Relaxed point defects in CsLuO2 (P63/mmc)

Each is one defect in a periodic cell, named by the atoms that it adds and removes. Nearby atoms may have rearranged, and its site needn't be the most stable one. Unless it was free, the lattice is the bulk crystal's, which may come from another functional.

O in place of one Lu atom (Cs18Lu17O37, charge -1, atomic moments summing to 1.7 μB), loosely relaxed in r2SCAN:
72
Lattice="10.3872 0 0 5.1936 8.9956 0 0 0 13.6005" pbc="T T T"
Lu 8.699 3.014 0.019
Lu 6.958 6.027 0.015
Lu 10.414 6.011 0.017
O 14.436 8.328 0.413
O 3.492 2.016 1.126
O 6.935 1.989 1.126
O 5.19 5.011 1.125
O 8.672 5.009 1.092
O 12.151 5.022 1.084
O 10.424 8.011 1.084
O 10.381 2.34 1.239
O 7.214 7.819 1.237
O 13.514 7.804 1.356
Cs 1.723 0.996 3.217
Cs 5.209 1.007 3.349
Cs 8.704 1.029 3.306
Cs 3.473 4.011 3.35
Cs 5.243 7.026 3.3
Cs 6.951 4.016 3.383
Cs 10.415 4.043 3.406
Cs 8.706 7 3.403
Cs 12.113 6.994 3.552
O 3.477 2.007 5.672
O 6.954 2.007 5.668
O 10.403 2.014 5.689
O 5.214 5.018 5.668
O 8.681 5.012 5.715
O 12.134 5.021 5.714
O 6.947 8.002 5.689
O 10.415 7.998 5.714
O 13.869 8.006 5.684
Lu 0.026 0.014 6.794
Lu 3.478 0.014 6.79
Lu 6.956 0.015 6.799
Lu 1.751 3.005 6.788
Lu 5.213 3.009 6.755
Lu 8.684 3.006 6.798
Lu 3.491 6.015 6.799
Lu 6.946 6.016 6.795
Lu 10.403 6.006 6.836
O 1.756 1.014 7.893
O 5.223 1.018 7.875
O 8.677 1.01 7.901
O 3.493 4.013 7.874
O 6.936 4.004 7.88
O 10.41 4.002 7.918
O 5.213 7.008 7.9
O 8.67 7.013 7.918
O 12.15 7.015 7.923
Cs 6.931 2.022 10.115
Cs 5.214 4.986 10.115
Cs 3.51 2.026 10.177
Cs 12.131 4.994 10.21
Cs 10.393 8.002 10.209
Cs 10.418 1.985 10.331
Cs 8.664 4.999 10.252
Cs 6.93 8.026 10.323
Cs 13.883 8.011 10.31
O 2.04 1.177 12.342
O 8.362 1.187 12.31
O 5.21 6.645 12.305
O 5.213 1.015 12.478
O 3.488 4.006 12.477
O 6.94 4.005 12.5
O 10.397 4.02 12.455
O 8.68 6.995 12.455
O 12.148 7.014 12.479
Lu 6.86 0.056 13.528
Lu 3.481 5.912 13.525
Lu 3.41 0.01 13.586
Lu 1.714 2.949 13.584
Lu 5.215 3.01 13.569

O in place of one Lu atom (Cs18Lu17O37, charge -3), loosely relaxed in r2SCAN:
72
Lattice="10.3872 0 0 5.1936 8.9956 0 0 0 13.6005" pbc="T T T"
Lu 10.443 6.03 0.044
O 14.316 8.237 0.61
O 3.517 2.027 1.135
O 6.962 2.015 1.144
O 5.225 5.016 1.14
O 8.706 5.024 1.088
O 12.157 4.996 1.072
O 10.401 8.024 1.073
O 10.432 2.35 1.224
O 7.254 7.854 1.219
O 13.305 7.708 1.572
Cs 1.728 1 3.159
Cs 8.707 0.999 3.207
Cs 5.204 7.056 3.164
Cs 5.22 0.989 3.303
Cs 3.464 4.027 3.309
Cs 6.951 4.016 3.349
Cs 10.399 4.024 3.362
Cs 8.684 6.998 3.362
Cs 12.038 6.958 3.647
O 3.465 2.003 5.664
O 6.939 2 5.667
O 10.394 2.005 5.689
O 5.199 5.012 5.665
O 8.671 5.008 5.712
O 12.119 5 5.74
O 6.932 8 5.687
O 10.387 7.999 5.74
O 13.847 7.999 5.702
Lu 0.011 0.007 6.791
Lu 3.456 0.01 6.783
Lu 6.942 0.015 6.813
Lu 1.734 2.992 6.784
Lu 5.203 3.006 6.75
Lu 8.673 2.998 6.788
Lu 3.482 6.009 6.81
Lu 6.929 6.015 6.785
Lu 10.379 5.997 6.846
O 6.936 4.005 7.848
O 1.741 1.007 7.883
O 5.198 1.014 7.86
O 8.665 1.01 7.886
O 3.474 3.999 7.86
O 10.393 3.998 7.917
O 5.205 7.001 7.886
O 8.655 7.005 7.917
O 12.131 7.006 7.924
Cs 6.909 2.026 10.148
Cs 5.214 4.962 10.142
Cs 3.512 2.021 10.166
Cs 12.155 5.003 10.237
Cs 10.419 8.019 10.244
Cs 8.661 4.996 10.263
Cs 10.412 1.973 10.384
Cs 6.922 8.019 10.368
Cs 13.913 8.029 10.419
O 2.064 1.191 12.315
O 8.372 1.254 12.266
O 5.275 6.615 12.256
O 10.432 4.036 12.418
O 8.715 7.01 12.414
O 5.258 1.027 12.484
O 3.521 4.033 12.481
O 6.958 4.014 12.496
O 12.163 7.02 12.46
Lu 5.241 3.022 13.541
Lu 3.449 0.015 13.575
Lu 7.009 0.057 13.558
Lu 1.74 2.977 13.579
Lu 8.724 2.985 13.572
Lu 3.552 6.03 13.554
Lu 6.948 6.061 13.563

O in place of one Lu atom (Cs18Lu17O37, charge -5), relaxed in r2SCAN:
72
Lattice="10.3872 0 0 5.1936 8.9956 0 0 0 13.6005" pbc="T T T"
O 3.497 2.034 0.992
O 6.841 2.04 0.983
O 5.174 4.93 0.99
O 8.643 4.998 1.023
O 12.099 4.996 1.019
O 10.372 7.994 1.022
O 10.373 2.361 1.13
O 7.226 7.813 1.143
O 13.513 7.81 1.121
Cs 8.613 1.017 2.992
Cs 5.207 6.922 3.088
Cs 1.867 1.05 3.18
Cs 5.22 0.992 3.307
Cs 3.47 4.012 3.278
Cs 6.952 4.002 3.326
Cs 10.407 3.981 3.406
Cs 8.672 6.99 3.375
Cs 12.139 6.983 3.404
O 10.387 0.032 4.383
O 3.506 2.016 5.667
O 6.918 2.017 5.655
O 5.211 4.97 5.656
O 8.676 5.001 5.697
O 12.127 4.999 5.703
O 10.403 7.989 5.694
O 10.41 2.259 5.782
O 7.156 7.873 5.758
O 13.645 7.86 5.763
Lu 0.007 0.004 6.402
Lu 1.748 3.001 6.808
Lu 5.213 2.999 6.755
Lu 8.676 3.002 6.8
Lu 3.477 5.996 6.798
Lu 6.944 6.003 6.795
Lu 10.404 5.998 6.816
Lu 8.672 8.991 6.797
Lu 12.136 8.992 6.792
O 1.778 1.014 7.834
O 8.636 1.017 7.829
O 5.207 6.958 7.83
O 5.211 1.011 7.89
O 3.492 3.995 7.896
O 6.932 3.998 7.895
O 10.4 4.05 7.98
O 8.706 6.977 7.969
O 12.098 6.978 7.973
Cs 3.473 2.005 10.126
Cs 6.893 2.007 10.121
Cs 5.186 4.973 10.128
Cs 8.639 4.994 10.194
Cs 12.116 4.991 10.201
Cs 10.375 8.001 10.196
Cs 13.875 8.015 10.224
Cs 10.376 1.947 10.264
Cs 6.873 8.013 10.252
O 1.984 1.153 12.261
O 8.374 1.155 12.262
O 5.178 6.695 12.263
O 12.08 6.988 12.344
O 5.174 0.977 12.372
O 3.427 4.009 12.369
O 6.926 4.011 12.372
O 10.368 4.019 12.351
O 8.654 6.99 12.356
Lu 5.172 2.998 13.446
Lu 8.66 2.965 13.499
Lu 12.074 2.955 13.507
Lu 6.883 6.039 13.508
Lu 13.852 6.04 13.496
Lu 8.586 8.994 13.513
Lu 12.142 8.992 13.489
Lu 10.368 5.995 13.577

O in place of one Lu atom (Cs18Lu17O37, charge -2, atomic moments summing to 0.9 μB), loosely relaxed in r2SCAN:
72
Lattice="10.3872 0 0 5.1936 8.9956 0 0 0 13.6005" pbc="T T T"
Lu 8.722 3.007 0.002
Lu 6.97 6.046 0.001
Lu 10.435 6.024 0.03
O 14.339 8.256 0.507
O 3.507 2.023 1.127
O 6.953 2.003 1.133
O 5.21 5.018 1.131
O 8.693 5.019 1.092
O 12.157 5.006 1.076
O 10.413 8.023 1.073
O 10.416 2.356 1.233
O 7.248 7.841 1.227
O 13.379 7.735 1.48
Cs 1.729 1.001 3.184
Cs 8.703 1.007 3.249
Cs 5.219 7.042 3.222
Cs 5.213 0.997 3.321
Cs 3.47 4.018 3.327
Cs 6.945 4.016 3.372
Cs 10.406 4.039 3.392
Cs 8.696 6.997 3.392
Cs 12.065 6.969 3.615
O 3.472 2.006 5.667
O 6.948 2.002 5.666
O 10.398 2.008 5.689
O 5.206 5.016 5.667
O 8.673 5.007 5.717
O 12.126 5.007 5.73
O 6.937 8.001 5.689
O 10.398 7.998 5.73
O 13.857 8 5.693
Lu 0.017 0.01 6.79
Lu 3.466 0.013 6.785
Lu 6.948 0.014 6.804
Lu 1.743 2.996 6.786
Lu 5.209 3.007 6.753
Lu 8.679 3.001 6.793
Lu 3.486 6.01 6.805
Lu 6.937 6.016 6.791
Lu 10.388 5.999 6.84
O 1.746 1.008 7.889
O 5.211 1.015 7.866
O 8.669 1.008 7.893
O 3.485 4.005 7.869
O 6.936 4.005 7.864
O 10.401 3.999 7.919
O 5.207 7.005 7.894
O 8.662 7.009 7.918
O 12.139 7.01 7.923
Cs 6.922 2.026 10.127
Cs 5.22 4.982 10.125
Cs 3.516 2.022 10.168
Cs 12.139 5.004 10.218
Cs 10.402 8.01 10.22
Cs 8.657 4.997 10.259
Cs 6.932 8.02 10.341
Cs 10.412 1.982 10.354
Cs 13.892 8.02 10.358
O 2.047 1.182 12.322
O 8.37 1.228 12.295
O 5.246 6.632 12.297
O 10.419 4.032 12.433
O 8.701 7.003 12.431
O 5.247 1.023 12.481
O 3.51 4.03 12.478
O 6.951 4.013 12.502
O 12.151 7.013 12.457
Lu 6.942 0.054 13.543
Lu 3.511 5.974 13.545
Lu 3.434 0.014 13.578
Lu 1.728 2.964 13.581
Lu 5.229 3.017 13.557

O in place of one Lu atom (Cs18Lu17O37, charge -4, atomic moments summing to 0.9 μB), loosely relaxed in r2SCAN:
72
Lattice="10.3872 0 0 5.1936 8.9956 0 0 0 13.6005" pbc="T T T"
O 3.457 2.054 1.047
O 6.809 2.084 0.995
O 8.625 5.028 1.015
O 12.084 5.018 1.01
O 10.352 8.02 1.013
O 10.374 2.413 1.079
O 5.155 5.008 1.077
O 13.47 7.795 1.087
O 7.185 7.854 1.192
Cs 8.725 0.938 2.577
Cs 1.834 0.981 3.224
Cs 5.282 0.975 3.308
Cs 3.49 4.007 3.286
Cs 6.979 3.976 3.294
Cs 8.727 6.963 3.314
Cs 5.228 7.053 3.346
Cs 10.417 3.95 3.39
Cs 12.136 6.973 3.37
O 10.081 0.465 4.697
O 6.946 1.977 5.644
O 3.518 1.974 5.655
O 10.501 2.274 5.742
O 5.235 4.946 5.652
O 8.689 4.971 5.68
O 12.161 4.957 5.718
O 13.713 7.759 5.724
O 7.071 7.875 5.685
O 10.418 7.953 5.667
Lu 5.244 2.951 6.743
Lu 8.687 2.972 6.746
Lu 12.168 8.934 6.729
Lu 5.221 8.957 6.691
Lu 1.808 2.98 6.826
Lu 3.497 5.94 6.811
Lu 6.967 5.97 6.775
Lu 10.429 5.954 6.79
Lu 8.689 8.945 6.755
O 1.77 0.952 7.838
O 5.233 0.951 7.842
O 8.696 0.962 7.804
O 3.534 3.939 7.901
O 6.968 3.959 7.857
O 10.413 4.002 7.947
O 5.235 6.951 7.854
O 8.701 6.959 7.904
O 12.12 6.955 7.944
Cs 3.489 1.991 10.14
Cs 6.885 2.003 10.087
Cs 5.195 4.961 10.152
Cs 8.627 5 10.168
Cs 12.117 4.988 10.202
Cs 10.359 7.997 10.151
Cs 10.37 1.955 10.32
Cs 6.878 8.006 10.315
Cs 13.866 8.005 10.282
O 1.98 1.179 12.27
O 8.337 1.188 12.266
O 10.344 4.062 12.325
O 5.163 6.703 12.275
O 12.046 7.016 12.324
O 5.147 1.019 12.389
O 3.433 4.026 12.382
O 6.888 4.041 12.389
O 8.625 7.024 12.379
Lu 6.89 0.004 13.446
Lu 3.369 0.023 13.531
Lu 5.153 3.028 13.475
Lu 8.634 3.033 13.453
Lu 12.081 2.988 13.506
Lu 13.846 6.046 13.515
Lu 6.853 6.081 13.542
Lu 10.356 6.017 13.554

Cs in place of one O atom (Cs19Lu18O35, charge +1), relaxed in r2SCAN:
72
Lattice="10.3872 0 0 5.1936 8.9956 0 0 0 13.6005" pbc="T T T"
Lu 3.461 0.009 0.011
Lu 6.924 0.007 0.008
O 3.434 2.069 0.998
O 6.96 2.069 0.998
O 8.63 4.907 0.992
O 12.146 4.914 0.997
O 6.828 8.016 0.996
O 13.946 8.014 0.998
O 5.195 5.003 1.055
O 10.388 7.997 1.099
Cs 10.383 2.01 1.441
Cs 5.206 0.969 3.417
Cs 3.464 3.96 3.359
Cs 6.931 3.953 3.356
Cs 8.65 6.943 3.412
Cs 5.198 7.009 3.369
Cs 12.13 6.957 3.398
Cs 1.839 0.908 3.82
Cs 8.542 0.915 3.824
Cs 10.389 4.047 3.896
O 5.195 5.002 5.708
O 10.392 7.999 5.728
O 3.469 2.006 5.761
O 6.924 2.004 5.769
O 10.382 1.997 5.811
O 8.653 4.998 5.772
O 12.125 5.009 5.764
O 6.925 7.995 5.765
O 13.845 7.997 5.763
Lu 5.194 3.014 6.8
Lu 3.475 5.995 6.802
Lu 6.916 5.995 6.805
Lu 1.751 3.005 6.892
Lu 8.637 3.004 6.904
Lu 10.39 6.028 6.867
Lu 5.192 8.985 6.89
Lu 8.683 8.986 6.857
Lu 12.094 8.984 6.864
O 3.468 4.007 7.937
O 6.921 4.005 7.944
O 5.195 6.998 7.939
O 8.66 7.01 7.948
O 1.746 1.001 7.957
O 5.195 1.004 7.95
O 8.645 0.995 7.969
O 10.392 4.021 7.96
O 12.121 7.007 7.955
Cs 3.482 1.997 10.12
Cs 6.897 1.994 10.124
Cs 5.189 5.006 10.105
Cs 8.651 5.028 10.128
Cs 12.123 5.029 10.123
Cs 6.937 8.005 10.11
Cs 13.831 8.002 10.114
Cs 10.387 2.025 10.18
Cs 10.385 8.005 10.281
O 5.195 6.858 12.349
O 3.575 4.073 12.356
O 6.812 4.075 12.352
O 1.658 1.049 12.549
O 5.197 1 12.51
O 8.728 1.047 12.543
O 10.391 3.941 12.509
O 8.655 7.005 12.526
O 12.123 7.006 12.524
Lu 1.992 3.148 13.272
Lu 8.395 3.145 13.263
Lu 5.193 8.687 13.259
Lu 5.195 2.996 13.588
Lu 6.933 5.999 13.595
Lu 10.388 5.991 13.598
Lu 13.843 6 13.595

Cs in place of one O atom (Cs19Lu18O35, charge +3), relaxed in r2SCAN:
72
Lattice="10.3872 0 0 5.1936 8.9956 0 0 0 13.6005" pbc="T T T"
Lu 3.454 0.004 0.008
Lu 6.932 0.003 0.007
Lu 10.387 5.986 0.009
O 3.392 2.076 1.017
O 6.996 2.075 1.018
O 8.625 4.899 1.017
O 12.152 4.898 1.017
O 6.824 8.018 1.016
O 13.952 8.019 1.017
O 5.195 4.997 1.084
O 10.385 7.994 1.12
Cs 10.386 2.001 1.422
Cs 5.199 1.013 3.376
Cs 3.459 3.995 3.364
Cs 6.943 3.994 3.365
Cs 5.2 7.016 3.365
Cs 8.654 6.998 3.382
Cs 12.133 6.999 3.377
Cs 1.848 0.943 3.888
Cs 8.55 0.942 3.891
Cs 10.394 4.126 3.888
O 3.472 1.997 5.747
O 6.918 1.995 5.748
O 5.195 4.998 5.702
O 8.655 5.004 5.746
O 12.122 5.005 5.746
O 6.93 7.992 5.747
O 10.387 7.996 5.707
O 13.844 7.992 5.748
O 10.387 1.997 5.753
Lu 5.195 3.012 6.799
Lu 3.474 5.992 6.798
Lu 6.916 5.992 6.798
Lu 1.752 3.01 6.896
Lu 8.637 3.01 6.895
Lu 10.388 6.033 6.869
Lu 5.194 8.973 6.896
Lu 8.688 8.979 6.869
Lu 12.088 8.978 6.869
O 1.737 0.999 7.948
O 5.194 0.994 7.946
O 8.654 0.999 7.95
O 3.46 3.997 7.924
O 6.93 3.997 7.924
O 10.389 4.004 7.947
O 5.195 7 7.924
O 8.664 7.001 7.944
O 12.114 6.999 7.946
Cs 3.481 1.974 10.114
Cs 6.897 1.976 10.113
Cs 5.19 4.993 10.093
Cs 8.656 5.023 10.113
Cs 12.109 5.022 10.114
Cs 6.948 7.98 10.112
Cs 13.819 7.98 10.113
Cs 10.384 1.994 10.178
Cs 10.382 7.992 10.3
O 3.596 4.074 12.355
O 6.793 4.074 12.355
O 5.195 6.844 12.354
O 5.195 1 12.54
O 8.657 6.996 12.538
O 12.12 6.996 12.539
O 1.645 1.05 12.557
O 8.738 1.046 12.553
O 10.389 3.896 12.558
Lu 2.009 3.158 13.257
Lu 8.38 3.155 13.256
Lu 5.193 8.678 13.254
Lu 5.194 2.995 13.597
Lu 3.462 5.997 13.597
Lu 6.928 5.998 13.597

Cs in place of one O atom (Cs19Lu18O35, charge +2, atomic moments summing to 0.4 μB), relaxed in r2SCAN:
72
Lattice="10.3872 0 0 5.1936 8.9956 0 0 0 13.6005" pbc="T T T"
Lu 3.458 0.005 0.009
Lu 6.93 0.004 0.006
Lu 10.388 5.989 0.005
O 3.411 2.074 0.999
O 6.982 2.074 1
O 8.625 4.904 0.998
O 12.151 4.907 1.002
O 6.823 8.017 0.994
O 13.953 8.017 0.997
O 5.195 4.999 1.063
O 10.388 7.996 1.105
Cs 10.379 1.986 1.431
Cs 5.192 0.988 3.412
Cs 3.462 3.982 3.357
Cs 6.935 3.98 3.352
Cs 5.202 7.022 3.357
Cs 8.646 6.972 3.405
Cs 12.128 6.972 3.392
Cs 1.848 0.936 3.855
Cs 8.549 0.938 3.859
Cs 10.395 4.068 3.893
O 5.196 5.002 5.7
O 10.391 8 5.722
O 3.47 2.007 5.763
O 6.923 2.005 5.764
O 10.384 1.999 5.808
O 8.656 4.999 5.759
O 12.123 5.006 5.757
O 6.924 7.998 5.759
O 13.847 7.999 5.758
Lu 5.195 3.016 6.799
Lu 3.476 5.994 6.797
Lu 6.915 5.994 6.798
Lu 1.752 3.008 6.898
Lu 8.637 3.008 6.903
Lu 10.389 6.03 6.866
Lu 5.194 8.981 6.897
Lu 8.685 8.984 6.862
Lu 12.091 8.983 6.869
O 3.466 4.008 7.939
O 6.924 4.007 7.942
O 5.196 6.997 7.938
O 8.661 7.005 7.949
O 1.747 0.999 7.962
O 5.194 1.003 7.954
O 8.645 0.996 7.967
O 10.391 4.018 7.962
O 12.119 7.003 7.953
Cs 3.475 1.986 10.118
Cs 6.904 1.986 10.117
Cs 5.19 4.994 10.108
Cs 8.655 5.021 10.114
Cs 12.111 5.019 10.116
Cs 6.938 7.989 10.106
Cs 13.829 7.99 10.109
Cs 10.382 2.001 10.177
Cs 10.383 7.996 10.294
O 5.195 6.85 12.346
O 3.582 4.07 12.357
O 6.806 4.072 12.352
O 1.655 1.048 12.543
O 5.196 0.999 12.523
O 8.731 1.045 12.538
O 10.39 3.92 12.53
O 8.657 6.999 12.528
O 12.122 6.999 12.529
Lu 5.193 8.683 13.246
Lu 1.996 3.152 13.266
Lu 8.392 3.151 13.258
Lu 5.195 2.992 13.593
Lu 6.931 5.999 13.593
Lu 13.846 5.999 13.594

Lu in place of one O atom (Cs18Lu19O35, charge +1), loosely relaxed in r2SCAN:
72
Lattice="10.3872 0 0 5.1936 8.9956 0 0 0 13.6005" pbc="T T T"
Lu 6.901 0.036 -0.001
Lu 6.934 6.026 0.004
Lu 10.389 6.018 0.02
Lu 13.846 6.027 0.012
O 3.473 2.028 1.091
O 6.918 2.027 1.091
O 5.198 5.036 1.092
O 8.644 5.018 1.079
O 12.134 5.014 1.085
O 10.389 8.024 1.094
O 7.025 7.967 1.215
O 13.763 7.965 1.226
Lu 5.206 8.93 1.561
Cs 5.192 1.031 3.349
Cs 3.462 4 3.342
Cs 6.953 4.005 3.302
Cs 8.64 7.039 3.424
Cs 12.116 7.035 3.418
Cs 10.399 4.09 3.451
Cs 1.814 1.112 3.717
Cs 8.562 1.079 3.727
Cs 5.181 6.807 3.759
O 3.482 2.032 5.74
O 6.909 2.029 5.743
O 10.384 2.03 5.726
O 8.635 5.012 5.702
O 12.143 5.013 5.705
O 6.918 8.001 5.732
O 10.389 8.031 5.695
O 13.854 7.998 5.742
O 5.193 4.988 5.786
Lu 3.489 0.018 6.81
Lu 6.898 0.017 6.816
Lu 10.388 0.013 6.815
Lu 5.195 3.019 6.832
Lu 8.642 3.047 6.813
Lu 12.134 3.047 6.815
Lu 6.943 5.992 6.837
Lu 10.387 6.023 6.796
Lu 13.832 5.992 6.843
O 1.736 1.024 7.899
O 5.194 0.992 7.929
O 8.657 1.023 7.906
O 10.39 4.046 7.891
O 5.197 7.024 7.931
O 8.677 7.01 7.902
O 12.098 7.007 7.907
O 3.441 4.022 7.952
O 6.95 4.025 7.951
Cs 10.389 2.129 9.926
Cs 7.006 7.991 9.973
Cs 13.766 7.989 9.981
Cs 3.48 2.035 10.177
Cs 6.906 2.036 10.175
Cs 5.191 5.039 10.223
Cs 8.658 5.028 10.245
Cs 12.111 5.03 10.249
Cs 10.384 8.023 10.266
O 1.881 1.107 12.345
O 8.51 1.107 12.344
Lu 10.389 0.131 12.416
O 5.192 6.99 12.436
O 5.199 1.02 12.512
O 3.47 4.038 12.5
O 6.924 4.037 12.499
O 10.392 3.966 12.547
O 8.645 7.03 12.508
O 12.137 7.031 12.514
Lu 3.493 0.036 13.597
Lu 5.196 3.027 13.596
Lu 1.811 3.059 13.556
Lu 8.585 3.057 13.552

Lu in place of one O atom (Cs18Lu19O35, charge +3), loosely relaxed in r2SCAN:
72
Lattice="10.3872 0 0 5.1936 8.9956 0 0 0 13.6005" pbc="T T T"
O 12.108 5.021 1.037
O 10.356 8.024 1.028
O 13.821 7.988 1.039
O 6.914 2.022 1.063
O 3.503 2.071 1.124
O 5.176 5.002 1.056
O 8.628 5.004 1.065
O 6.8 7.92 1.143
Lu 1.816 0.944 1.398
Cs 5.174 1.018 3.444
Cs 3.427 4.022 3.433
Cs 6.891 4.02 3.442
Cs 5.149 7.016 3.442
Cs 12.085 7.019 3.437
Cs 8.608 1.013 3.472
Cs 10.358 4.041 3.483
Cs 8.622 7.016 3.459
Cs 1.699 1.024 4.226
O 6.892 2.027 5.714
O 5.166 5.013 5.712
O 8.617 5.016 5.71
O 12.088 4.997 5.712
O 10.336 8.026 5.706
O 13.834 8.026 5.714
O 3.453 2.035 5.792
O 10.34 2.025 5.796
O 6.888 7.99 5.795
Lu 6.895 0.023 6.794
Lu 5.183 3.031 6.819
Lu 8.607 3.029 6.827
Lu 6.892 5.994 6.822
Lu 10.354 6.015 6.795
Lu 13.823 6.014 6.795
Lu 12.09 3.073 6.919
Lu 8.672 8.989 6.912
Lu 15.502 8.987 6.919
O 5.178 1.012 7.945
O 8.611 1.014 7.949
O 6.899 4.016 7.931
O 10.356 4.036 7.948
O 8.64 7.009 7.946
O 12.087 7.017 7.891
O 1.704 1.019 7.97
O 3.434 4.034 7.95
O 5.151 7.006 7.951
Cs 3.448 2.017 10.111
Cs 6.904 2.01 10.148
Cs 12.091 5.043 10.105
Cs 6.899 7.992 10.12
Cs 10.394 7.986 10.084
Cs 13.793 7.99 10.105
Cs 10.351 2.016 10.151
Cs 5.175 5.003 10.152
Cs 8.631 5.009 10.151
O 5.243 1.027 12.416
O 3.487 4.037 12.427
O 5.161 6.945 12.417
O 8.648 6.965 12.437
O 8.634 1.034 12.48
O 6.922 4.002 12.494
O 10.344 4.012 12.478
O 12.094 7.011 12.496
O 1.684 1.02 12.87
Lu 12.136 3.297 13.349
Lu 8.936 8.865 13.29
Lu 15.338 8.813 13.35
Lu 8.543 3.066 13.547
Lu 6.933 0.014 13.59
Lu 5.219 3.042 13.59
Lu 6.901 5.961 13.596
Lu 10.371 5.997 13.594
Lu 13.826 6.005 13.579

Lu in place of one O atom (Cs18Lu19O35, charge +5), relaxed in r2SCAN:
72
Lattice="10.3872 0 0 5.1936 8.9956 0 0 0 13.6005" pbc="T T T"
Lu 5.194 2.996 0.006
Lu 3.465 5.993 0.003
Lu 6.927 5.996 0.005
Lu 10.389 6.046 0.114
Lu 8.698 8.971 0.103
Lu 12.076 8.969 0.107
Lu 10.399 1.961 0.628
O 3.451 2.098 1.047
O 12.213 4.947 1.049
O 5.196 4.995 1.045
O 6.821 7.961 1.027
O 13.955 7.953 1.031
O 6.925 2.094 1.058
O 8.566 4.955 1.056
O 10.386 7.997 1.172
Cs 3.478 4.008 3.433
Cs 6.921 4.009 3.442
Cs 5.2 6.996 3.421
Cs 5.201 1.016 3.511
Cs 8.653 6.998 3.515
Cs 12.135 7 3.514
Cs 1.763 0.993 3.66
Cs 8.636 0.993 3.659
Cs 10.394 4.03 3.652
O 3.447 1.97 5.678
O 6.944 1.969 5.681
O 10.388 1.997 5.665
O 5.195 4.997 5.675
O 8.689 4.994 5.68
O 12.087 4.997 5.677
O 6.939 8.024 5.68
O 10.388 7.995 5.725
O 13.835 8.025 5.68
Lu 1.736 3 6.809
Lu 5.196 3.004 6.762
Lu 8.655 3 6.811
Lu 3.47 5.993 6.759
Lu 6.922 5.994 6.759
Lu 10.389 6.011 6.826
Lu 5.195 8.991 6.808
Lu 8.671 8.987 6.826
Lu 12.106 8.987 6.826
O 1.717 1.01 7.932
O 5.194 1.024 7.925
O 8.674 1.008 7.935
O 3.452 3.99 7.867
O 6.94 3.99 7.87
O 10.391 3.98 7.933
O 5.195 7.01 7.869
O 8.637 6.984 7.923
O 12.142 6.982 7.925
Cs 3.479 1.985 10.03
Cs 6.901 1.986 10.034
Cs 5.191 4.985 10.014
Cs 8.646 5.012 10.03
Cs 12.12 5.012 10.027
Cs 6.937 7.973 10.019
Cs 13.831 7.972 10.019
Cs 10.38 1.993 10.098
Cs 10.384 7.99 10.299
O 3.643 4.098 12.314
O 6.754 4.095 12.322
O 5.196 6.766 12.297
O 5.196 0.955 12.605
O 8.697 7.016 12.607
O 12.081 7.017 12.607
O 1.435 1.17 12.961
O 8.954 1.173 12.986
O 10.386 3.639 13.03
Lu 5.193 8.449 13.347
Lu 2.195 3.265 13.39
Lu 8.194 3.264 13.414

Lu in place of one O atom (Cs18Lu19O35, charge +2, atomic moments summing to 0.6 μB), loosely relaxed in r2SCAN:
72
Lattice="10.3872 0 0 5.1936 8.9956 0 0 0 13.6005" pbc="T T T"
Lu 5.195 3.03 -0.001
Lu 6.932 6.033 0.006
Lu 10.389 6.016 0.02
Lu 13.846 6.033 0.009
O 3.457 2.032 1.089
O 6.934 2.033 1.089
O 5.196 5.047 1.09
O 8.642 5.009 1.082
O 12.134 5.007 1.084
O 10.389 8.024 1.093
O 7.008 7.973 1.224
O 13.778 7.973 1.227
Lu 5.201 8.919 1.553
Cs 5.199 1.019 3.347
Cs 3.461 4.002 3.323
Cs 6.939 4.003 3.311
Cs 8.66 7.016 3.421
Cs 12.118 7.017 3.417
Cs 10.393 4.04 3.457
Cs 1.839 1.074 3.774
Cs 8.555 1.066 3.78
Cs 5.194 6.835 3.811
O 3.476 2.024 5.73
O 6.914 2.021 5.733
O 10.387 2.017 5.72
O 8.644 5.01 5.7
O 12.133 5.011 5.7
O 6.92 8.008 5.733
O 10.389 8.026 5.702
O 13.853 8.006 5.74
O 5.193 4.991 5.767
Lu 3.496 0.013 6.825
Lu 6.893 0.012 6.827
Lu 10.388 0.013 6.838
Lu 5.195 3.018 6.819
Lu 8.642 3.048 6.813
Lu 12.136 3.048 6.814
Lu 6.946 5.987 6.839
Lu 10.388 6.022 6.802
Lu 13.829 5.987 6.841
O 1.735 1.023 7.905
O 5.194 0.998 7.923
O 8.659 1.022 7.91
O 3.444 4.02 7.938
O 6.947 4.022 7.936
O 10.389 4.035 7.898
O 5.196 7.02 7.927
O 8.671 7.008 7.911
O 12.105 7.006 7.915
Cs 10.385 2.125 9.898
Cs 6.999 7.986 9.963
Cs 13.771 7.985 9.969
Cs 3.484 2.034 10.161
Cs 6.899 2.035 10.159
Cs 5.191 5.038 10.217
Cs 8.657 5.029 10.239
Cs 12.11 5.03 10.243
Cs 10.383 8.026 10.282
O 1.878 1.116 12.333
O 8.51 1.117 12.331
Lu 10.388 0.175 12.4
O 5.197 1.025 12.524
O 3.477 4.048 12.494
O 6.914 4.047 12.492
O 5.193 7.043 12.457
O 8.641 7.034 12.517
O 12.138 7.035 12.52
O 10.389 3.948 12.556
Lu 1.837 3.078 13.528
Lu 8.554 3.078 13.526
Lu 3.499 0.038 13.595
Lu 6.894 0.038 13.596
